Relaxed structures: I4/mmm CsAuCl3(001) on P-43m Cu3VS4(100)

1 cell of CsAuCl3(001) on 2 of Cu3VS4(100), with [010] along [011]; the film is strained by +3.1% and +3.1% in the plane and −0.8% along its normal. The learned potential PET-MAD placed the film on the substrate, for up to three pairs of terminations. DFT then relaxed up to 6 Å on each side of the interface, with the rest of the substrate held and the rest of the film rigid, and the same atoms of each slab alone.

The interface (10 Au, 30 Cl, 10 Cs, 30 Cu, 40 S and 10 V atoms), relaxed in r2SCAN+rVV10:
130
Lattice="5.3421 5.3421 0 -5.3421 5.3421 0 0 0 67.2" pbc="T T F"
Cu 2.665 2.666 6.69
S -1.421 3.92 7.825
S 1.411 6.751 7.827
S 1.368 1.368 7.853
S -1.375 9.304 7.853
Cu -0.009 2.705 9.118
Cu -2.638 5.33 9.118
Cu 2.629 5.346 9.12
Cu 0.004 7.966 9.12
V 2.668 8.008 9.066
V -2.674 8.008 9.17
S 1.396 3.938 10.414
S -1.406 6.737 10.416
S 3.941 6.736 10.374
S 1.395 9.279 10.375
Cu -2.669 2.671 11.778
Cu 2.669 2.674 11.814
S 1.397 1.397 13.195
S -1.397 3.945 13.195
S 3.945 3.945 13.195
S 1.397 6.739 13.195
V -2.671 2.671 14.469
Cu 0 2.671 14.469
V 2.671 2.671 14.469
Cu -2.671 5.342 14.469
Cu 2.671 5.342 14.469
Cu 0 8.013 14.469
S -1.397 1.397 15.743
S -3.945 3.945 15.743
S 1.397 3.945 15.743
S -1.397 6.739 15.743
Cu -2.671 2.671 17.14
Cu 2.671 2.671 17.14
S 1.397 1.397 18.537
S -1.397 3.945 18.537
S 3.945 3.945 18.537
S 1.397 6.739 18.537
V -2.671 2.671 19.811
Cu 0 2.671 19.811
V 2.671 2.671 19.811
Cu -2.671 5.342 19.811
Cu 2.671 5.342 19.811
Cu 0 8.013 19.811
S -1.397 1.397 21.085
S -3.945 3.945 21.085
S 1.397 3.945 21.085
S -1.397 6.739 21.085
Cu -2.671 2.671 22.482
Cu 2.671 2.671 22.482
S 1.397 1.397 23.879
S -1.397 3.945 23.879
S 3.945 3.945 23.879
S 1.397 6.739 23.879
V -2.671 2.671 25.153
Cu 0 2.671 25.153
V 2.671 2.671 25.153
Cu -2.671 5.342 25.153
Cu 2.671 5.342 25.153
Cu 0 8.013 25.153
S -1.397 1.397 26.428
S -3.945 3.945 26.428
S 1.397 3.945 26.428
S -1.397 6.739 26.428
Cu 2.688 2.689 27.831
Cu 2.659 8.001 27.816
S 1.407 1.419 29.22
S -1.407 3.946 29.193
S 3.957 3.966 29.237
S 1.39 6.738 29.225
V -2.676 2.678 30.472
Cu 0.014 2.72 30.476
V 2.679 2.69 30.525
Cu -2.636 5.367 30.475
Cu 2.657 5.351 30.507
Cu -0.003 8.003 30.503
S -1.375 1.427 31.768
S 1.417 3.946 31.775
S -3.933 3.98 31.761
S -1.412 6.77 31.775
Cu -2.297 3.064 32.963
Cs 1.392 1.446 34.373
Cl -1.161 4.25 34.414
Cl 3.959 6.391 36.585
Cl 0.958 9.395 36.611
Au -1.382 4.043 36.697
Au 3.965 4.057 36.666
Cl 1.63 4.055 36.761
Cl -1.382 7.065 36.783
Cl -1.487 3.961 38.975
Cs 1.258 6.72 39.335
Cs 1.263 1.39 39.404
Cl 3.942 4.083 39.727
Cl -1.416 1.725 42.02
Cl -3.764 4.099 42.027
Au -1.402 4.087 42.021
Cl 0.961 4.071 42.027
Au 3.941 4.088 42.022
Cl -1.385 6.447 42.02
Cl 3.94 4.087 44.318
Cs 1.268 1.418 44.694
Cs 1.267 6.761 44.696
Cl -1.4 4.083 45.075
Au -1.401 4.088 47.371
Cl 1.579 4.099 47.375
Au 3.941 4.087 47.37
Cl 3.958 6.447 47.368
Cl -1.416 7.067 47.369
Cl 0.961 9.413 47.376
Cl -1.402 4.087 49.666
Cs 1.267 1.419 50.044
Cs 1.268 6.76 50.043
Cl 3.942 4.083 50.424
Cl -1.416 1.725 52.717
Cl -3.764 4.099 52.724
Au -1.402 4.087 52.718
Cl 0.961 4.071 52.724
Au 3.941 4.088 52.719
Cl -1.385 6.447 52.717
Cl 3.94 4.087 55.015
Cs 1.269 1.415 55.328
Cs 1.266 6.756 55.422
Cl -1.391 4.073 55.885
Cl 1.592 4.08 58.044
Cl 3.949 6.435 58.037
Cl -1.405 7.073 58.033
Cl 0.953 9.426 58.036
Au 3.943 4.083 58.054
Au -1.394 4.081 58.193
Cs 1.272 1.413 60.199
Cl -1.4 4.081 60.497

The strained slab of I4/mmm CsAuCl3(001) alone (10 Au, 30 Cl and 10 Cs atoms), relaxed in r2SCAN+rVV10:
50
Lattice="5.3421 5.3421 0 -5.3421 5.3421 0 0 0 40.32" pbc="T T F"
Cl -1.423 4.084 7.052
Cs 1.248 1.416 7.344
Au -1.421 4.083 9.347
Cl 1.581 4.087 9.509
Au 3.919 4.085 9.505
Cl 3.92 6.423 9.509
Cl -1.425 7.088 9.515
Cl 0.916 9.426 9.513
Cl -1.418 4.081 11.652
Cs 1.249 6.76 12.1
Cs 1.247 1.421 12.206
Cl 3.922 4.091 12.517
Cl -1.436 1.733 14.81
Cl -3.784 4.107 14.817
Au -1.422 4.095 14.812
Cl 0.941 4.079 14.817
Au 3.921 4.096 14.812
Cl -1.405 6.455 14.81
Cl 3.92 4.095 17.108
Cs 1.248 1.426 17.484
Cs 1.247 6.769 17.486
Cl -1.42 4.091 17.865
Au -1.421 4.096 20.161
Cl 1.558 4.107 20.165
Au 3.92 4.095 20.16
Cl 3.937 6.455 20.159
Cl -1.436 7.075 20.159
Cl 0.941 9.421 20.166
Cl -1.422 4.095 22.457
Cs 1.247 1.426 22.834
Cs 1.248 6.768 22.833
Cl 3.922 4.091 23.214
Cl -1.436 1.733 25.507
Cl -3.784 4.107 25.514
Au -1.422 4.095 25.509
Cl 0.941 4.079 25.514
Au 3.921 4.096 25.509
Cl -1.405 6.455 25.507
Cl 3.92 4.095 27.805
Cs 1.249 1.423 28.118
Cs 1.246 6.764 28.212
Cl -1.411 4.081 28.675
Cl 1.572 4.088 30.834
Au 3.923 4.091 30.845
Cl 3.928 6.443 30.827
Cl -1.426 7.081 30.823
Cl 0.933 9.434 30.826
Au -1.414 4.089 30.983
Cs 1.252 1.421 32.989
Cl -1.421 4.089 33.287
